Relaxed point defects in HgBeCuAlTe4 (P2221)

Each is one defect in a periodic cell, named by the atoms that it adds and removes. Nearby atoms may have rearranged, and its site needn't be the most stable one. Unless it was free, the lattice is the bulk crystal's, which may come from another functional.

One interstitial H atom (Al8Be8Cu8HHg8Te32, charge +1), loosely relaxed in r2SCAN+rVV10:
65
Lattice="0 12.2513 0 -11.9506 6.1256 0 0 6.1256 11.9973" pbc="T T T"
Al -4.433 3.05 0.034
Hg -1.472 6.103 0.005
Be -10.415 9.209 0.001
Al -4.476 9.189 0.004
Hg -1.505 12.208 0.002
Cu -7.438 12.254 0.004
H -7.483 4.611 0.309
Te -8.899 10.635 1.321
Te -0.031 1.857 1.454
Te -5.97 7.573 1.502
Te -5.966 13.707 1.502
Te -11.942 14.072 1.504
Te -8.999 16.737 1.467
Te -3.023 4.525 1.706
Te -3.042 10.632 1.699
Be -1.5 3.086 3.021
Cu -4.488 6.151 3.008
Al -7.443 9.206 2.999
Be -1.505 9.198 2.994
Hg -10.446 12.248 2.994
Cu -4.482 12.278 3.014
Al -7.404 15.268 3.089
Hg -10.61 18.59 3.159
Te -3.004 7.76 4.326
Te -2.996 13.878 4.333
Te -11.922 10.433 4.507
Te -5.952 10.807 4.5
Te -11.913 16.553 4.491
Te -5.935 16.935 4.52
Te -8.863 7.775 4.717
Te -8.918 13.854 4.705
Hg -1.484 6.109 5.997
Be -10.418 9.211 6.019
Al -4.469 9.193 6.003
Cu -7.421 12.247 6.003
Hg -1.466 12.242 6.012
Be -10.408 15.326 6.022
Al -4.442 15.318 6.02
Cu -7.419 18.366 6.016
Te -8.892 10.644 7.327
Te -8.892 16.761 7.336
Te -5.946 7.572 7.503
Te -0.003 7.965 7.488
Te -5.955 13.709 7.494
Te -11.933 20.209 7.501
Te -3.016 10.638 7.694
Te -3.008 16.767 7.704
Al -7.46 9.169 8.984
Be -1.49 9.201 9.019
Hg -10.482 12.252 8.955
Cu -4.441 12.308 8.981
Al -7.429 15.319 9.006
Be -1.487 15.326 9.012
Hg -10.443 18.392 8.986
Cu -4.479 18.383 9.015
Te -3.003 7.75 10.329
Te -2.99 13.889 10.342
Te -5.906 10.794 10.461
Te -11.915 16.57 10.494
Te -5.958 16.935 10.508
Te -11.923 22.695 10.5
Te -8.93 13.87 10.658
Te -8.902 20.008 10.689
Cu -7.456 12.254 11.946
Be -10.448 21.422 11.987

One interstitial H atom (Al8Be8Cu8HHg8Te32, charge -1), loosely relaxed in r2SCAN+rVV10:
65
Lattice="0 12.2513 0 -11.9506 6.1256 0 0 6.1256 11.9973" pbc="T T T"
Al -4.481 3.051 0.005
Hg -1.495 12.23 0.006
Al -4.879 9.426 0.395
Te -8.962 10.676 1.217
Te -8.942 16.723 1.31
Te -5.969 7.296 1.484
Te -11.918 7.911 1.49
Te -0.025 7.919 1.469
H -5.976 10.218 1.493
Te -5.965 13.669 1.485
Te -2.976 4.477 1.657
Te -2.972 10.676 1.768
Al -7.076 9.406 2.605
Be -1.45 3.066 2.978
Be -1.463 9.196 3.007
Hg -10.452 12.25 2.955
Al -7.446 15.301 2.973
Cu -4.414 6.032 3.053
Cu -4.428 12.328 3.06
Hg -10.299 18.46 3.068
Te -3 7.757 4.324
Te -2.972 13.937 4.349
Te -8.757 7.935 4.535
Te -11.909 10.436 4.483
Te -5.907 10.859 4.535
Te -11.892 16.592 4.468
Te -5.975 16.906 4.51
Te -8.921 13.877 4.647
Be -10.376 9.164 5.939
Cu -7.476 18.458 5.912
Hg -1.471 6.097 5.988
Al -4.455 9.213 6.005
Hg -1.448 12.237 5.993
Cu -7.454 12.278 5.989
Be -10.431 15.337 5.98
Al -4.479 15.321 6.017
Te -8.901 10.639 7.286
Te -8.9 16.791 7.265
Te -5.956 7.572 7.462
Te -5.966 13.697 7.499
Te -11.941 14.086 7.481
Te -11.939 20.224 7.482
Te -3.019 10.67 7.697
Te -3.026 16.769 7.686
Al -7.443 9.193 8.952
Be -1.505 9.207 8.99
Hg -10.455 12.232 8.975
Al -7.473 15.331 8.962
Be -1.56 15.284 9.031
Hg -10.461 18.368 8.962
Cu -4.487 18.395 8.993
Cu -4.436 12.338 9.053
Te -3.012 7.751 10.321
Te -3.17 14.069 10.438
Te -6.038 16.978 10.441
Te -0.023 10.464 10.485
Te -5.943 10.781 10.45
Te -0.016 16.562 10.478
Te -8.927 13.885 10.646
Te -8.954 20.066 10.618
Cu -7.512 12.153 11.904
Hg -1.623 12.323 11.868
Cu -7.512 18.454 11.922
Be -10.473 15.327 11.969
Be -10.485 21.448 11.992

One interstitial H atom (Al8Be8Cu8HHg8Te32, atomic moments summing to 0.7 μB), loosely relaxed in r2SCAN+rVV10:
65
Lattice="0 12.2513 0 -11.9506 6.1256 0 0 6.1256 11.9973" pbc="T T T"
Hg -1.547 6.132 0.033
Cu -7.428 12.27 0.001
Te -8.903 10.636 1.286
Te -8.886 16.777 1.263
Te -5.965 7.561 1.434
Te -11.926 14.091 1.448
Te -11.939 7.96 1.509
Te -5.979 13.76 1.497
Te -3.024 10.657 1.632
Te -3.129 4.514 1.667
Al -7.418 9.201 2.935
Be -1.475 9.22 2.927
Cu -4.482 12.288 2.946
Be -1.56 3.093 2.956
Cu -4.569 6.123 3.044
Hg -10.441 12.263 2.951
Al -7.462 15.385 3.004
Hg -10.407 18.363 2.959
Te -2.965 7.764 4.22
Te -3.055 13.917 4.302
Te -0.04 4.349 4.428
Te -5.948 10.827 4.444
Te -11.948 16.592 4.461
Te -8.921 7.82 4.613
Te -8.923 13.901 4.632
Te -6.1 17.055 4.614
Be -10.459 9.271 5.909
Al -4.331 9.283 5.871
Cu -7.421 12.302 5.935
Hg -1.477 6.172 5.976
Hg -1.443 12.328 5.968
Be -10.451 15.332 5.957
Al -4.525 15.37 5.978
Cu -7.659 18.769 6.437
Te -8.903 10.663 7.2
Te -5.584 7.602 7.446
Te -8.959 16.739 7.352
Te -5.959 13.714 7.48
Te -11.93 14.088 7.489
Te -11.869 20.22 7.475
Te -2.98 10.696 7.643
Te -2.968 16.731 7.641
H -8.349 19.818 7.612
Al -7.633 8.825 8.631
Hg -10.405 12.229 8.949
Be -1.513 9.207 8.969
Cu -4.539 12.203 9.004
Al -7.45 15.31 8.987
Be -1.475 15.283 8.96
Cu -4.351 18.303 9.059
Hg -10.511 18.354 9.08
Te -2.995 7.778 10.336
Te -6.095 10.671 10.317
Te -3.029 13.859 10.274
Te -0.052 10.418 10.53
Te -5.961 16.944 10.483
Te -11.929 22.693 10.451
Te -8.919 13.88 10.652
Te -8.923 19.985 10.686
Al -4.569 9.245 11.907
Cu -7.397 12.214 11.882
Be -10.446 15.316 11.983
Al -4.463 15.31 11.96
Hg -1.431 18.384 11.98
Be -10.426 21.461 11.957
